Relaxed structures from a DFT study of N on C's site next to a vacancy of C in C (Fd-3m)

They can include metastable forms, forms that only their symmetry keeps from distorting, and reference structures, such as a clean host or a free molecule. Many lattices were held, and may come from another functional. Learned potentials proposed many of the starting structures, and made any amorphous part.

A supercell with the defect (214 C and 1 N atoms, charge +1), relaxed in r2SCAN:
215
Lattice="0 0 10.6793 0 -10.6793 0 10.6793 0 0" pbc="T T T"
C 0.446 -10.231 0.444
C 4.005 -10.235 0.446
C 7.566 -10.236 0.447
C 2.229 -8.451 0.448
C 9.349 -8.45 0.448
C 7.566 -6.675 0.446
C 5.782 -4.899 0.449
C 9.343 -4.892 0.442
C 0.444 -3.114 0.433
C 7.561 -3.116 0.444
C 2.222 -1.334 0.442
C 5.78 -1.339 0.448
C 9.34 -1.33 0.441
C 5.793 -8.463 0.451
C 4.013 -6.683 0.493
C 0.47 -6.643 0.452
C 3.974 -3.14 0.452
C 3.119 -9.347 1.339
C 6.68 -9.35 1.338
C 10.241 -9.339 1.335
C 1.359 -7.55 1.332
C 4.913 -7.583 1.345
C 8.458 -7.564 1.336
C 6.677 -5.789 1.339
C 10.236 -5.779 1.33
C 4.88 -4.029 1.332
C 8.452 -4.005 1.334
C 3.11 -2.226 1.33
C 6.669 -2.231 1.335
C 10.22 -2.211 1.337
C 1.335 -0.442 1.334
C 4.894 -0.448 1.336
C 8.453 -0.444 1.335
N 3.194 -5.864 1.408
C 1.255 -3.924 1.361
C 2.227 -10.236 2.225
C 5.788 -10.24 2.227
C 9.348 -10.232 2.225
C 4.014 -8.467 2.233
C 7.57 -8.458 2.227
C 0.456 -8.445 2.224
C 2.273 -6.683 2.231
C 5.797 -6.684 2.233
C 9.35 -6.673 2.223
C 0.471 -4.901 2.192
C 4.012 -4.943 2.231
C 7.566 -4.897 2.225
C 2.232 -3.14 2.192
C 5.775 -3.126 2.224
C 9.344 -3.114 2.221
C 0.445 -1.334 2.221
C 4.003 -1.341 2.223
C 7.563 -1.338 2.225
C 4.9 -9.353 3.12
C 1.34 -9.344 3.116
C 8.459 -9.345 3.116
C 3.126 -7.582 3.132
C 6.683 -7.57 3.12
C 10.242 -7.562 3.112
C 1.36 -5.782 3.098
C 4.912 -5.796 3.132
C 8.458 -5.785 3.114
C 3.112 -4.03 3.098
C 6.674 -4.01 3.116
C 10.233 -3.998 3.112
C 1.328 -2.224 3.112
C 4.892 -2.232 3.112
C 8.452 -2.225 3.115
C 3.116 -0.449 3.114
C 6.675 -0.449 3.116
C 10.235 -0.443 3.115
C 0.447 -10.234 4.003
C 4.007 -10.24 4.008
C 7.567 -10.237 4.005
C 2.231 -8.463 4.012
C 5.79 -8.459 4.009
C 9.35 -8.454 4.004
C 0.456 -6.674 3.995
C 4.014 -6.684 4.016
C 7.57 -6.677 4.008
C 2.229 -4.899 4.001
C 5.793 -4.901 4.012
C 9.349 -4.897 4
C 0.447 -3.117 3.999
C 4.004 -3.126 3.995
C 7.564 -3.117 4.003
C 2.227 -1.339 4
C 5.784 -1.34 4.004
C 9.345 -1.335 4.003
C 3.118 -9.35 4.9
C 6.677 -9.347 4.897
C 10.237 -9.344 4.894
C 1.34 -7.565 4.893
C 4.9 -7.57 4.903
C 8.459 -7.566 4.895
C 3.119 -5.788 4.897
C 6.68 -5.788 4.9
C 10.241 -5.784 4.888
C 1.337 -4.007 4.89
C 4.895 -4.01 4.893
C 8.455 -4.005 4.893
C 3.114 -2.232 4.888
C 6.674 -2.227 4.894
C 10.233 -2.224 4.893
C 1.335 -0.446 4.893
C 4.896 -0.449 4.895
C 8.455 -0.446 4.894
C 2.226 -10.236 5.786
C 5.786 -10.237 5.787
C 9.345 -10.234 5.784
C 0.447 -8.453 5.784
C 4.007 -8.457 5.79
C 7.567 -8.455 5.787
C 2.227 -6.675 5.786
C 5.788 -6.677 5.79
C 9.348 -6.675 5.782
C 0.446 -4.894 5.781
C 4.005 -4.897 5.786
C 7.566 -4.896 5.786
C 2.225 -3.116 5.781
C 5.784 -3.117 5.784
C 9.344 -3.115 5.781
C 0.445 -1.334 5.781
C 4.005 -1.338 5.782
C 7.564 -1.336 5.784
C 1.335 -9.343 6.675
C 4.896 -9.345 6.679
C 8.455 -9.345 6.675
C 3.115 -7.563 6.679
C 6.675 -7.566 6.679
C 10.234 -7.565 6.672
C 1.335 -5.784 6.672
C 4.894 -5.785 6.678
C 8.453 -5.785 6.673
C 3.114 -4.005 6.672
C 6.673 -4.005 6.675
C 10.233 -4.004 6.67
C 1.334 -2.223 6.67
C 4.895 -2.225 6.672
C 8.453 -2.224 6.673
C 3.115 -0.444 6.673
C 6.675 -0.445 6.675
C 10.234 -0.444 6.673
C 0.445 -10.232 7.563
C 4.005 -10.232 7.567
C 7.564 -10.234 7.565
C 5.784 -8.454 7.569
C 9.345 -8.453 7.565
C 2.227 -8.45 7.569
C 0.444 -6.672 7.564
C 4.002 -6.672 7.571
C 7.562 -6.675 7.567
C 2.222 -4.892 7.564
C 5.78 -4.897 7.569
C 9.34 -4.891 7.56
C 0.442 -3.112 7.56
C 4.002 -3.114 7.564
C 7.562 -3.115 7.563
C 2.221 -1.331 7.56
C 5.783 -1.335 7.565
C 9.343 -1.333 7.562
C 10.22 -5.788 8.44
C 1.332 -4.001 8.445
C 3.118 -2.21 8.44
C 3.114 -9.338 8.461
C 6.674 -9.344 8.456
C 10.233 -9.343 8.453
C 1.327 -7.563 8.453
C 4.892 -7.562 8.462
C 8.452 -7.565 8.454
C 3.108 -5.778 8.458
C 6.669 -5.784 8.461
C 4.893 -3.997 8.453
C 8.45 -4.004 8.453
C 6.673 -2.224 8.453
C 10.231 -2.222 8.452
C 1.334 -0.44 8.453
C 4.895 -0.442 8.454
C 8.453 -0.444 8.453
C 2.225 -10.231 9.345
C 5.783 -10.234 9.346
C 9.344 -10.232 9.344
C 7.564 -8.453 9.346
C 0.447 -8.45 9.346
C 9.343 -6.671 9.344
C 0.445 -4.883 9.346
C 7.561 -4.894 9.345
C 2.214 -3.114 9.346
C 5.78 -3.117 9.346
C 9.34 -3.112 9.341
C 0.442 -1.33 9.341
C 4.002 -1.334 9.344
C 7.562 -1.334 9.344
C 4.004 -8.445 9.355
C 5.775 -6.674 9.355
C 2.23 -6.643 9.372
C 3.973 -4.9 9.372
C 1.337 -9.341 10.236
C 4.895 -9.343 10.239
C 8.455 -9.343 10.233
C 6.674 -7.565 10.239
C 10.232 -7.564 10.226
C 1.251 -5.819 10.156
C 8.452 -5.784 10.235
C 6.671 -4.007 10.236
C 10.223 -4.001 10.231
C 3.148 -3.92 10.156
C 1.331 -2.214 10.231
C 4.894 -2.223 10.226
C 8.45 -2.223 10.233
C 3.114 -0.442 10.235
C 6.673 -0.445 10.233
C 10.233 -0.44 10.233
C 3.112 -7.55 10.259
C 4.88 -5.782 10.259
